Relaxed structures from a DFT study of SiH2Cl2 adsorbed on Ni/Si-terminated NiSi(111) precovered with 1.9 acac per nm²

They can include metastable forms and reference structures, such as a clean host or a free molecule. Learned potentials proposed many of the starting structures, and made any amorphous part.

A slab (C15Cl2H23Ni56O6Si65), relaxed in rev-vdW-DF2 with the first 68 atoms held:
167
Lattice="12.7812 0 0 -2.3901 12.0786 0 0 0 27.5" pbc="T T F"
Si 12.391 1.375 6
Si 5.402 4.395 6
Si 11.195 7.415 6
Si 4.207 10.434 6
Ni 7.761 0.351 6.214
Ni 0.773 3.371 6.214
Ni 6.566 6.391 6.214
Ni -0.422 9.41 6.214
Si 2.795 2.331 6.349
Si 8.588 5.351 6.349
Si 1.6 8.37 6.349
Si 7.393 11.39 6.349
Si 8.068 2.721 6.425
Si 1.08 5.741 6.425
Si 6.873 8.76 6.425
Si -0.115 11.78 6.425
Ni 10.09 1.681 6.56
Ni 3.102 4.701 6.56
Ni 8.895 7.721 6.56
Ni 1.907 10.74 6.56
Si 5.46 0.657 6.774
Si 11.253 3.677 6.774
Si 4.265 6.697 6.774
Si 10.058 9.716 6.774
Ni 4.741 2.824 7.511
Ni 10.534 5.844 7.511
Ni 3.546 8.863 7.511
Ni 9.339 11.883 7.511
Ni 1.213 1.257 7.78
Ni 7.007 4.277 7.78
Ni 0.018 7.296 7.78
Ni 5.811 10.316 7.78
Si 7.483 0.404 8.517
Si 0.494 3.424 8.517
Si 6.288 6.443 8.517
Si -0.701 9.463 8.517
Ni 8.646 2.4 8.731
Ni 1.658 5.42 8.731
Ni 7.451 8.439 8.731
Ni 0.463 11.459 8.731
Si 10.668 1.36 8.866
Si 3.16 1.75 8.942
Si 3.68 4.379 8.866
Si 8.953 4.77 8.942
Si 9.473 7.399 8.866
Si 1.965 7.789 8.942
Si 2.485 10.419 8.866
Si 7.758 10.809 8.942
Ni 5.182 0.71 9.077
Ni 10.975 3.73 9.077
Ni 3.987 6.749 9.077
Ni 9.78 9.769 9.077
Si 6.345 2.706 9.291
Si -0.643 5.725 9.291
Si 5.15 8.745 9.291
Si -1.838 11.765 9.291
Ni -0.167 1.853 10.028
Ni 5.627 4.873 10.028
Ni -1.362 7.892 10.028
Ni 4.432 10.912 10.028
Ni 9.087 0.286 10.296
Ni 2.099 3.305 10.296
Ni 7.892 6.325 10.296
Ni 0.903 9.345 10.296
Si 8.368 2.453 11.033
Si 1.38 5.472 11.033
Si 7.173 8.492 11.033
Si 0.185 11.512 11.033
Ni 3.743 1.426 11.218
Ni 2.553 7.499 11.249
Ni 9.523 4.478 11.278
Ni 8.333 10.513 11.257
Si 5.768 0.379 11.402
Si 11.052 0.768 11.439
Si 11.554 3.4 11.389
Si 4.056 3.779 11.427
Si 4.579 6.436 11.389
Si 9.832 6.846 11.379
Si 10.35 9.458 11.388
Si 2.857 9.838 11.43
Ni -0.93 5.745 11.525
Ni 6.074 2.709 11.555
Ni 4.876 8.772 11.567
Ni -2.091 11.796 11.559
Si 1.461 1.724 11.844
Si 7.216 4.751 11.828
Si 0.271 7.736 11.809
Si 6.053 10.787 11.828
Ni 0.748 3.881 12.554
Ni -0.531 9.946 12.593
Ni 7.661 0.922 12.68
Ni 6.444 6.981 12.692
Ni 9.96 2.334 12.814
Ni 2.965 5.358 12.768
Ni 8.768 8.39 12.807
Ni 1.738 11.376 12.792
Ni 10.334 6.401 13.531
Ni 11.658 0.391 13.64
Si 3.499 1.38 13.587
Ni 4.653 3.441 13.629
Si 9.178 4.371 13.639
Si 2.266 7.409 13.64
Si 8.066 10.433 13.643
Ni 3.351 9.475 13.654
Si 11.863 2.81 13.92
Si -0.536 5.298 13.875
Si 10.714 8.702 13.923
Si 4.837 5.777 13.956
Ni -0.059 7.562 14.007
Si -1.417 11.55 14.043
Si 3.643 11.793 13.956
Si 6.724 2.518 14.097
Ni 6.906 4.764 14.09
Si 5.439 8.556 14.114
Ni 5.722 10.79 14.069
Si 9.456 0.638 14.206
Ni 1.119 1.784 14.189
Si 2.496 3.663 14.162
Si 8.211 6.727 14.216
Si 1.113 9.659 14.205
H 1.382 1.376 15.636
O 6.755 1.836 15.647
C 6.259 0.486 15.74
O 5.512 7.875 15.669
O 0.477 10.162 15.684
C 5.04 6.515 15.758
C 10.908 9.335 15.771
C -0.896 10.576 15.759
O 9.321 0.791 15.894
O 8.11 6.859 15.913
H 0.571 4.488 15.972
O -0.38 7.513 16.05
Si 0.901 3.019 16.172
C 6.11 5.52 16.168
H 9.954 9.668 16.204
C 4.923 11.556 16.154
H 4.291 1.146 16.321
C 7.473 5.693 16.309
H 3.047 7.129 16.323
C 6.283 11.727 16.309
C -1.294 8.208 16.543
H 5.709 4.601 16.605
H 9.318 4.615 16.588
H 4.511 10.646 16.601
H 8.104 10.646 16.612
C 5.076 0.466 16.689
C 3.845 6.464 16.692
H 3.443 5.445 16.776
H 2.257 11.536 16.78
C -1.043 11.378 17.041
H 2.067 0.129 17.065
C 8.344 4.753 17.086
C 7.138 10.801 17.116
H -2.058 11.79 17.139
H 7.867 3.774 17.221
Cl 12 2.409 17.305
H 6.65 9.831 17.281
Cl 2.435 2.991 17.63
H 5.389 0.82 17.686
H 4.141 6.808 17.698
H 9.885 7.589 17.765
C 10.947 7.866 17.894
H -0.83 10.743 17.917
H 8.548 5.196 18.077
H 7.354 11.28 18.087
H -1.281 7.029 18.336
H 10.969 8.742 18.56

A slab (C15Cl2H23Ni56O6Si65), relaxed in rev-vdW-DF2 with the first 68 atoms held:
167
Lattice="12.7812 0 0 -2.3901 12.0786 0 0 0 27.5" pbc="T T F"
Si 12.391 1.375 6
Si 5.402 4.395 6
Si 11.195 7.415 6
Si 4.207 10.434 6
Ni 7.761 0.351 6.214
Ni 0.773 3.371 6.214
Ni 6.566 6.391 6.214
Ni -0.422 9.41 6.214
Si 2.795 2.331 6.349
Si 8.588 5.351 6.349
Si 1.6 8.37 6.349
Si 7.393 11.39 6.349
Si 8.068 2.721 6.425
Si 1.08 5.741 6.425
Si 6.873 8.76 6.425
Si -0.115 11.78 6.425
Ni 10.09 1.681 6.56
Ni 3.102 4.701 6.56
Ni 8.895 7.721 6.56
Ni 1.907 10.74 6.56
Si 5.46 0.657 6.774
Si 11.253 3.677 6.774
Si 4.265 6.697 6.774
Si 10.058 9.716 6.774
Ni 4.741 2.824 7.511
Ni 10.534 5.844 7.511
Ni 3.546 8.863 7.511
Ni 9.339 11.883 7.511
Ni 1.213 1.257 7.78
Ni 7.007 4.277 7.78
Ni 0.018 7.296 7.78
Ni 5.811 10.316 7.78
Si 7.483 0.404 8.517
Si 0.494 3.424 8.517
Si 6.288 6.443 8.517
Si -0.701 9.463 8.517
Ni 8.646 2.4 8.731
Ni 1.658 5.42 8.731
Ni 7.451 8.439 8.731
Ni 0.463 11.459 8.731
Si 10.668 1.36 8.866
Si 3.16 1.75 8.942
Si 3.68 4.379 8.866
Si 8.953 4.77 8.942
Si 9.473 7.399 8.866
Si 1.965 7.789 8.942
Si 2.485 10.419 8.866
Si 7.758 10.809 8.942
Ni 5.182 0.71 9.077
Ni 10.975 3.73 9.077
Ni 3.987 6.749 9.077
Ni 9.78 9.769 9.077
Si 6.345 2.706 9.291
Si -0.643 5.725 9.291
Si 5.15 8.745 9.291
Si -1.838 11.765 9.291
Ni -0.167 1.853 10.028
Ni 5.627 4.873 10.028
Ni -1.362 7.892 10.028
Ni 4.432 10.912 10.028
Ni 9.087 0.286 10.296
Ni 2.099 3.305 10.296
Ni 7.892 6.325 10.296
Ni 0.903 9.345 10.296
Si 8.368 2.453 11.033
Si 1.38 5.472 11.033
Si 7.173 8.492 11.033
Si 0.185 11.512 11.033
Ni 3.748 1.42 11.216
Ni 2.55 7.493 11.249
Ni 8.325 10.507 11.246
Ni 9.516 4.477 11.287
Si 5.769 0.376 11.403
Si 11.538 3.385 11.401
Si 4.046 3.769 11.449
Si 4.555 6.415 11.402
Si 9.834 6.845 11.383
Si 10.347 9.462 11.384
Si 2.859 9.831 11.42
Si 11.049 0.766 11.477
Ni -0.933 5.738 11.535
Ni 6.074 2.711 11.554
Ni 4.874 8.762 11.565
Ni -2.095 11.8 11.571
Si 1.462 1.723 11.766
Si 7.216 4.751 11.832
Si 0.272 7.728 11.811
Si 6.048 10.786 11.831
Ni 0.719 3.881 12.503
Ni -0.525 9.929 12.577
Ni 7.652 0.925 12.683
Ni 6.426 6.978 12.69
Ni 9.969 2.352 12.833
Ni 2.938 5.302 12.809
Ni 8.768 8.4 12.803
Ni 1.74 11.361 12.782
Ni 10.316 6.404 13.54
Si 3.437 1.336 13.61
Si 2.255 7.385 13.636
Ni 3.345 9.465 13.638
Si 8.071 10.447 13.634
Ni 11.676 0.41 13.691
Ni 4.602 3.418 13.659
Si 9.158 4.372 13.661
Si -0.56 5.267 13.877
Si 10.719 8.707 13.929
Ni 1.109 1.707 13.951
Si 11.924 2.805 14.002
Si 4.813 5.757 13.955
Ni -0.071 7.537 14.009
Si -1.347 11.557 14.036
Si 3.631 11.793 13.955
Si 6.689 2.518 14.1
Ni 6.883 4.764 14.088
Si 5.426 8.557 14.104
Ni 5.717 10.793 14.072
Si 9.459 0.638 14.203
Si 2.385 3.544 14.216
Si 8.186 6.739 14.205
Si 1.117 9.632 14.189
O 6.765 1.831 15.648
C 6.252 0.487 15.743
C 4.992 6.515 15.747
O 5.434 7.884 15.664
O 0.508 10.149 15.675
C -0.861 10.584 15.736
C -1.85 9.355 15.778
O 9.323 0.749 15.905
O 8.051 6.944 15.895
O -0.387 7.51 16.055
C 4.902 11.541 16.145
C 6.085 5.561 16.182
H 9.984 9.702 16.215
H 4.301 1.181 16.336
H 10.426 3.062 16.325
C 7.433 5.796 16.348
H 2.984 7.089 16.312
C 6.268 11.677 16.29
H 5.715 4.642 16.648
C -1.275 8.23 16.556
H 4.478 10.629 16.577
H 8.074 10.564 16.583
C 5.073 0.484 16.7
H 9.31 4.852 16.73
H 3.401 5.404 16.733
C 3.792 6.433 16.675
H 2.234 11.563 16.785
H 1.987 0.304 16.851
C -0.992 11.461 16.971
C 7.105 10.723 17.083
H -2.041 11.747 17.128
H 11.854 1.222 17.228
C 8.311 4.928 17.186
H 6.605 9.754 17.215
H 7.888 3.925 17.325
Si 11.135 2.483 17.484
H 5.403 0.824 17.697
H 4.075 6.762 17.689
H 9.923 7.713 17.858
C 11.002 7.934 17.932
H -0.627 10.93 17.866
Cl -0.265 3.9 18.098
H 7.312 11.173 18.069
H 8.441 5.399 18.177
H -1.251 7.078 18.368
H -1.681 8.82 18.579
Cl 9.801 2.163 19.036

A slab (C15Cl2H23Ni56O6Si65), relaxed in rev-vdW-DF2 with the first 68 atoms held:
167
Lattice="12.7812 0 0 -2.3901 12.0786 0 0 0 27.5" pbc="T T F"
Si 12.391 1.375 6
Si 5.402 4.395 6
Si 11.195 7.415 6
Si 4.207 10.434 6
Ni 7.761 0.351 6.214
Ni 0.773 3.371 6.214
Ni 6.566 6.391 6.214
Ni -0.422 9.41 6.214
Si 2.795 2.331 6.349
Si 8.588 5.351 6.349
Si 1.6 8.37 6.349
Si 7.393 11.39 6.349
Si 8.068 2.721 6.425
Si 1.08 5.741 6.425
Si 6.873 8.76 6.425
Si -0.115 11.78 6.425
Ni 10.09 1.681 6.56
Ni 3.102 4.701 6.56
Ni 8.895 7.721 6.56
Ni 1.907 10.74 6.56
Si 5.46 0.657 6.774
Si 11.253 3.677 6.774
Si 4.265 6.697 6.774
Si 10.058 9.716 6.774
Ni 4.741 2.824 7.511
Ni 10.534 5.844 7.511
Ni 3.546 8.863 7.511
Ni 9.339 11.883 7.511
Ni 1.213 1.257 7.78
Ni 7.007 4.277 7.78
Ni 0.018 7.296 7.78
Ni 5.811 10.316 7.78
Si 7.483 0.404 8.517
Si 0.494 3.424 8.517
Si 6.288 6.443 8.517
Si -0.701 9.463 8.517
Ni 8.646 2.4 8.731
Ni 1.658 5.42 8.731
Ni 7.451 8.439 8.731
Ni 0.463 11.459 8.731
Si 10.668 1.36 8.866
Si 3.16 1.75 8.942
Si 3.68 4.379 8.866
Si 8.953 4.77 8.942
Si 9.473 7.399 8.866
Si 1.965 7.789 8.942
Si 2.485 10.419 8.866
Si 7.758 10.809 8.942
Ni 5.182 0.71 9.077
Ni 10.975 3.73 9.077
Ni 3.987 6.749 9.077
Ni 9.78 9.769 9.077
Si 6.345 2.706 9.291
Si -0.643 5.725 9.291
Si 5.15 8.745 9.291
Si -1.838 11.765 9.291
Ni -0.167 1.853 10.028
Ni 5.627 4.873 10.028
Ni -1.362 7.892 10.028
Ni 4.432 10.912 10.028
Ni 9.087 0.286 10.296
Ni 2.099 3.305 10.296
Ni 7.892 6.325 10.296
Ni 0.903 9.345 10.296
Si 8.368 2.453 11.033
Si 1.38 5.472 11.033
Si 7.173 8.492 11.033
Si 0.185 11.512 11.033
Ni 3.748 1.421 11.217
Ni 8.325 10.507 11.247
Ni 9.519 4.473 11.276
Ni 2.549 7.494 11.257
Si 5.767 0.374 11.404
Si 11.543 3.383 11.404
Si 4.046 3.772 11.446
Si 4.557 6.418 11.404
Si 9.834 6.845 11.381
Si 10.347 9.462 11.384
Si 2.859 9.829 11.426
Si 11.048 0.767 11.473
Ni -0.933 5.737 11.53
Ni 6.073 2.71 11.553
Ni 4.875 8.762 11.567
Ni -2.095 11.8 11.57
Si 1.46 1.726 11.764
Si 7.216 4.75 11.827
Si 0.27 7.729 11.818
Si 6.048 10.785 11.834
Ni 0.716 3.89 12.514
Ni -0.524 9.929 12.576
Ni 7.654 0.921 12.682
Ni 6.429 6.978 12.692
Ni 9.969 2.354 12.83
Ni 2.941 5.307 12.813
Ni 8.767 8.402 12.805
Ni 1.739 11.359 12.785
Ni 10.325 6.414 13.535
Si 3.431 1.332 13.608
Si 9.17 4.378 13.641
Si 2.251 7.386 13.649
Si 8.066 10.451 13.634
Ni 11.669 0.414 13.683
Ni 4.606 3.416 13.65
Ni 3.344 9.46 13.652
Ni 1.101 1.719 13.948
Si -0.556 5.283 13.869
Si 10.714 8.717 13.928
Si 11.909 2.804 14.014
Si 4.822 5.754 13.954
Ni -0.074 7.553 14.024
Si -1.353 11.57 14.016
Si 3.635 11.787 13.955
Si 6.692 2.513 14.09
Ni 6.893 4.759 14.085
Si 5.429 8.549 14.121
Ni 5.718 10.789 14.076
Si 9.457 0.649 14.21
Si 2.395 3.54 14.201
Si 8.198 6.733 14.203
Si 1.11 9.646 14.208
O 6.748 1.836 15.643
C 6.247 0.488 15.74
O 5.48 7.857 15.676
O 0.484 10.181 15.685
C -0.887 10.617 15.724
C 5.032 6.49 15.754
C 10.91 9.386 15.771
O 9.318 0.783 15.903
O 8.098 6.87 15.902
O -0.415 7.537 16.077
C 6.117 5.506 16.156
H 9.958 9.734 16.197
C 4.909 11.555 16.151
H 4.291 1.168 16.326
H 0.719 4.889 16.326
C 7.478 5.699 16.299
H 3.026 7.051 16.346
C 6.272 11.714 16.301
H 5.732 4.582 16.599
H 9.334 4.646 16.567
C -1.305 8.266 16.563
H 4.494 10.644 16.592
H 8.082 10.611 16.596
C 5.068 0.48 16.695
C 3.845 6.404 16.698
H 1.992 0.33 16.826
H 3.473 5.369 16.757
H 2.236 11.556 16.787
C -1.049 11.528 16.932
H -2.087 11.885 17.01
C 8.363 4.771 17.072
C 7.118 10.775 17.102
H 7.899 3.785 17.211
H 6.621 9.808 17.259
Si 0.742 4.039 17.544
H 1.865 3.072 17.608
H 5.392 0.828 17.691
Cl 11.75 2.993 17.665
H 4.136 6.731 17.711
H 9.883 7.693 17.82
C 10.945 7.979 17.93
H -0.773 11.004 17.863
H 8.57 5.218 18.061
H 7.337 11.243 18.077
H -1.278 7.166 18.409
H 10.966 8.884 18.556
Cl 0.905 5.285 19.189

A slab (C15Cl2H23Ni56O6Si65), relaxed in rev-vdW-DF2 with the first 68 atoms held:
167
Lattice="12.7812 0 0 -2.3901 12.0786 0 0 0 27.5" pbc="T T F"
Si 12.391 1.375 6
Si 5.402 4.395 6
Si 11.195 7.415 6
Si 4.207 10.434 6
Ni 7.761 0.351 6.214
Ni 0.773 3.371 6.214
Ni 6.566 6.391 6.214
Ni -0.422 9.41 6.214
Si 2.795 2.331 6.349
Si 8.588 5.351 6.349
Si 1.6 8.37 6.349
Si 7.393 11.39 6.349
Si 8.068 2.721 6.425
Si 1.08 5.741 6.425
Si 6.873 8.76 6.425
Si -0.115 11.78 6.425
Ni 10.09 1.681 6.56
Ni 3.102 4.701 6.56
Ni 8.895 7.721 6.56
Ni 1.907 10.74 6.56
Si 5.46 0.657 6.774
Si 11.253 3.677 6.774
Si 4.265 6.697 6.774
Si 10.058 9.716 6.774
Ni 4.741 2.824 7.511
Ni 10.534 5.844 7.511
Ni 3.546 8.863 7.511
Ni 9.339 11.883 7.511
Ni 1.213 1.257 7.78
Ni 7.007 4.277 7.78
Ni 0.018 7.296 7.78
Ni 5.811 10.316 7.78
Si 7.483 0.404 8.517
Si 0.494 3.424 8.517
Si 6.288 6.443 8.517
Si -0.701 9.463 8.517
Ni 8.646 2.4 8.731
Ni 1.658 5.42 8.731
Ni 7.451 8.439 8.731
Ni 0.463 11.459 8.731
Si 10.668 1.36 8.866
Si 3.16 1.75 8.942
Si 3.68 4.379 8.866
Si 8.953 4.77 8.942
Si 9.473 7.399 8.866
Si 1.965 7.789 8.942
Si 2.485 10.419 8.866
Si 7.758 10.809 8.942
Ni 5.182 0.71 9.077
Ni 10.975 3.73 9.077
Ni 3.987 6.749 9.077
Ni 9.78 9.769 9.077
Si 6.345 2.706 9.291
Si -0.643 5.725 9.291
Si 5.15 8.745 9.291
Si -1.838 11.765 9.291
Ni -0.167 1.853 10.028
Ni 5.627 4.873 10.028
Ni -1.362 7.892 10.028
Ni 4.432 10.912 10.028
Ni 9.087 0.286 10.296
Ni 2.099 3.305 10.296
Ni 7.892 6.325 10.296
Ni 0.903 9.345 10.296
Si 8.368 2.453 11.033
Si 1.38 5.472 11.033
Si 7.173 8.492 11.033
Si 0.185 11.512 11.033
Ni 3.742 1.417 11.213
Ni 9.522 4.455 11.25
Ni 2.558 7.506 11.249
Ni 8.32 10.524 11.282
Si 5.761 0.364 11.417
Si 11.042 0.783 11.396
Si 11.567 3.405 11.4
Si 4.053 3.773 11.421
Si 4.573 6.432 11.384
Si 9.844 6.824 11.403
Si 10.335 9.441 11.413
Si 2.857 9.839 11.445
Ni -2.104 11.786 11.547
Ni 6.07 2.698 11.559
Ni -0.915 5.753 11.561
Ni 4.872 8.763 11.567
Si 0.281 7.734 11.728
Si 1.455 1.733 11.843
Si 7.217 4.745 11.815
Si 6.042 10.773 11.827
Ni 0.739 3.901 12.587
Ni -0.544 9.96 12.635
Ni 7.68 0.898 12.664
Ni 6.432 6.976 12.683
Ni 9.96 2.35 12.8
Ni 2.958 5.351 12.75
Ni 8.741 8.399 12.764
Ni 1.732 11.354 12.838
Ni 11.615 0.467 13.554
Si 3.51 1.393 13.573
Ni 4.641 3.439 13.616
Si 9.18 4.386 13.616
Ni 10.338 6.421 13.588
Si 2.203 7.371 13.646
Ni 3.345 9.436 13.661
Si 4.83 5.765 13.932
Ni -0.128 7.582 13.876
Si -1.53 11.605 13.927
Si 6.739 2.522 14.043
Si 11.854 2.848 13.966
Si -0.514 5.349 13.956
Si 10.681 8.675 13.97
Si 8.137 10.349 14.005
Si 3.676 11.751 13.951
Ni 6.896 4.759 14.067
Si 5.468 8.549 14.136
Ni 5.759 10.769 14.083
Si 9.457 0.62 14.213
Ni 1.137 1.807 14.171
Si 2.485 3.697 14.194
Si 8.193 6.734 14.193
Si 1.082 9.566 14.211
H 1.566 1.264 15.526
O 8.852 10.033 15.548
O 6.751 1.852 15.593
C 10.2 9.591 15.626
C 6.311 0.486 15.701
C 5 6.484 15.736
O 5.486 7.837 15.674
C -1.64 10.861 15.768
O 9.349 0.936 15.897
O 8.042 6.798 15.883
O 0.665 10.036 15.87
C 6.054 5.461 16.123
Si 0.928 2.847 16.226
H 0.443 4.274 16.211
C 7.421 5.618 16.247
C 5.023 11.64 16.209
H 4.299 1.032 16.261
H 3.02 7.117 16.309
C -0.352 10.66 16.403
H -2.207 11.585 16.378
H 5.642 4.54 16.549
H 9.27 4.547 16.537
C 6.315 12.007 16.534
C 5.138 0.44 16.657
H 3.385 5.417 16.732
C 3.804 6.431 16.667
H 9.689 7.839 16.8
H 4.641 10.774 16.758
H 2.419 11.482 16.803
C 10.346 8.713 16.867
C 8.292 4.681 17.028
H -1.395 8.367 16.976
H 7.818 3.7 17.159
H 8.097 11.152 17.358
Cl 12.255 1.906 17.452
H 5.429 0.868 17.633
Cl 2.579 2.888 17.576
H 4.105 6.751 17.679
C 7.072 11.396 17.662
H 2.376 0.199 17.765
H 10.065 9.29 17.765
C -0.127 11.178 17.782
H 8.487 5.129 18.018
H 6.57 10.497 18.04
H 0.774 10.742 18.228
H -1.006 10.972 18.41
H 9.514 0.066 18.473

A slab (C15Cl2H23Ni56O6Si65), relaxed in rev-vdW-DF2 with the first 68 atoms held:
167
Lattice="12.7812 0 0 -2.3901 12.0786 0 0 0 27.5" pbc="T T F"
Si 12.391 1.375 6
Si 5.402 4.395 6
Si 11.195 7.415 6
Si 4.207 10.434 6
Ni 7.761 0.351 6.214
Ni 0.773 3.371 6.214
Ni 6.566 6.391 6.214
Ni -0.422 9.41 6.214
Si 2.795 2.331 6.349
Si 8.588 5.351 6.349
Si 1.6 8.37 6.349
Si 7.393 11.39 6.349
Si 8.068 2.721 6.425
Si 1.08 5.741 6.425
Si 6.873 8.76 6.425
Si -0.115 11.78 6.425
Ni 10.09 1.681 6.56
Ni 3.102 4.701 6.56
Ni 8.895 7.721 6.56
Ni 1.907 10.74 6.56
Si 5.46 0.657 6.774
Si 11.253 3.677 6.774
Si 4.265 6.697 6.774
Si 10.058 9.716 6.774
Ni 4.741 2.824 7.511
Ni 10.534 5.844 7.511
Ni 3.546 8.863 7.511
Ni 9.339 11.883 7.511
Ni 1.213 1.257 7.78
Ni 7.007 4.277 7.78
Ni 0.018 7.296 7.78
Ni 5.811 10.316 7.78
Si 7.483 0.404 8.517
Si 0.494 3.424 8.517
Si 6.288 6.443 8.517
Si -0.701 9.463 8.517
Ni 8.646 2.4 8.731
Ni 1.658 5.42 8.731
Ni 7.451 8.439 8.731
Ni 0.463 11.459 8.731
Si 10.668 1.36 8.866
Si 3.16 1.75 8.942
Si 3.68 4.379 8.866
Si 8.953 4.77 8.942
Si 9.473 7.399 8.866
Si 1.965 7.789 8.942
Si 2.485 10.419 8.866
Si 7.758 10.809 8.942
Ni 5.182 0.71 9.077
Ni 10.975 3.73 9.077
Ni 3.987 6.749 9.077
Ni 9.78 9.769 9.077
Si 6.345 2.706 9.291
Si -0.643 5.725 9.291
Si 5.15 8.745 9.291
Si -1.838 11.765 9.291
Ni -0.167 1.853 10.028
Ni 5.627 4.873 10.028
Ni -1.362 7.892 10.028
Ni 4.432 10.912 10.028
Ni 9.087 0.286 10.296
Ni 2.099 3.305 10.296
Ni 7.892 6.325 10.296
Ni 0.903 9.345 10.296
Si 8.368 2.453 11.033
Si 1.38 5.472 11.033
Si 7.173 8.492 11.033
Si 0.185 11.512 11.033
Ni 3.749 1.421 11.214
Ni 8.325 10.507 11.248
Ni 9.518 4.473 11.279
Ni 2.549 7.494 11.254
Si 5.768 0.374 11.403
Si 11.541 3.384 11.403
Si 4.045 3.771 11.448
Si 4.556 6.416 11.403
Si 9.835 6.844 11.382
Si 10.347 9.461 11.385
Si 2.86 9.829 11.424
Si 11.049 0.767 11.474
Ni -0.932 5.737 11.532
Ni 6.073 2.711 11.553
Ni 4.875 8.762 11.566
Ni -2.095 11.8 11.57
Si 1.462 1.724 11.763
Si 7.215 4.751 11.828
Si 0.271 7.728 11.817
Si 6.048 10.785 11.833
Ni 0.718 3.886 12.509
Ni -0.523 9.928 12.574
Ni 7.653 0.923 12.684
Ni 6.428 6.978 12.692
Ni 9.968 2.353 12.831
Ni 2.939 5.304 12.812
Ni 8.768 8.4 12.805
Ni 1.74 11.36 12.783
Ni 10.325 6.408 13.537
Si 3.432 1.337 13.606
Si 9.163 4.376 13.643
Si 2.254 7.386 13.645
Ni 3.346 9.462 13.647
Si 8.067 10.449 13.636
Ni 11.67 0.411 13.684
Ni 4.6 3.419 13.655
Ni 1.105 1.714 13.945
Si -0.551 5.277 13.879
Si 10.718 8.71 13.926
Si 11.916 2.807 14.006
Si 4.816 5.758 13.955
Ni -0.07 7.546 14.021
Si -1.351 11.565 14.018
Si 3.632 11.789 13.955
Si 6.685 2.515 14.091
Ni 6.887 4.761 14.086
Si 5.429 8.551 14.118
Ni 5.717 10.791 14.076
Si 9.457 0.645 14.208
Si 2.385 3.546 14.221
Si 8.197 6.732 14.203
Si 1.114 9.642 14.2
O 6.747 1.836 15.645
C 6.243 0.488 15.741
O 5.472 7.864 15.674
O 0.492 10.173 15.678
C -0.878 10.607 15.723
C 5.016 6.499 15.754
C 10.918 9.375 15.768
O 9.313 0.779 15.905
O 8.085 6.875 15.9
O -0.399 7.535 16.075
C 6.098 5.516 16.16
H 9.967 9.723 16.196
C 4.902 11.553 16.151
H 4.287 1.17 16.327
C 7.459 5.705 16.296
H 3.021 7.091 16.337
C 6.266 11.707 16.298
H 5.712 4.592 16.603
H 9.315 4.662 16.56
C -1.289 8.262 16.562
H 4.486 10.641 16.589
H 8.08 10.609 16.596
C 5.063 0.48 16.695
H 3.42 5.399 16.744
C 3.822 6.424 16.69
H 1.966 0.334 16.826
H 11.805 1.679 16.797
H 2.23 11.556 16.783
C -1.034 11.504 16.941
C 8.343 4.776 17.067
C 7.112 10.765 17.097
H -2.083 11.812 17.055
H 7.88 3.788 17.197
H 6.62 9.794 17.241
H 5.386 0.825 17.692
Cl -0.357 4.339 17.735
H 4.115 6.742 17.705
H 9.914 7.704 17.848
C 10.977 7.99 17.94
H -0.712 10.985 17.86
Si 11.553 2.489 18.007
H 8.547 5.217 18.059
H 7.322 11.221 18.081
H 10.121 2.691 18.329
H -1.243 7.179 18.418
H 11.01 8.902 18.555
Cl 12.427 1.541 19.623
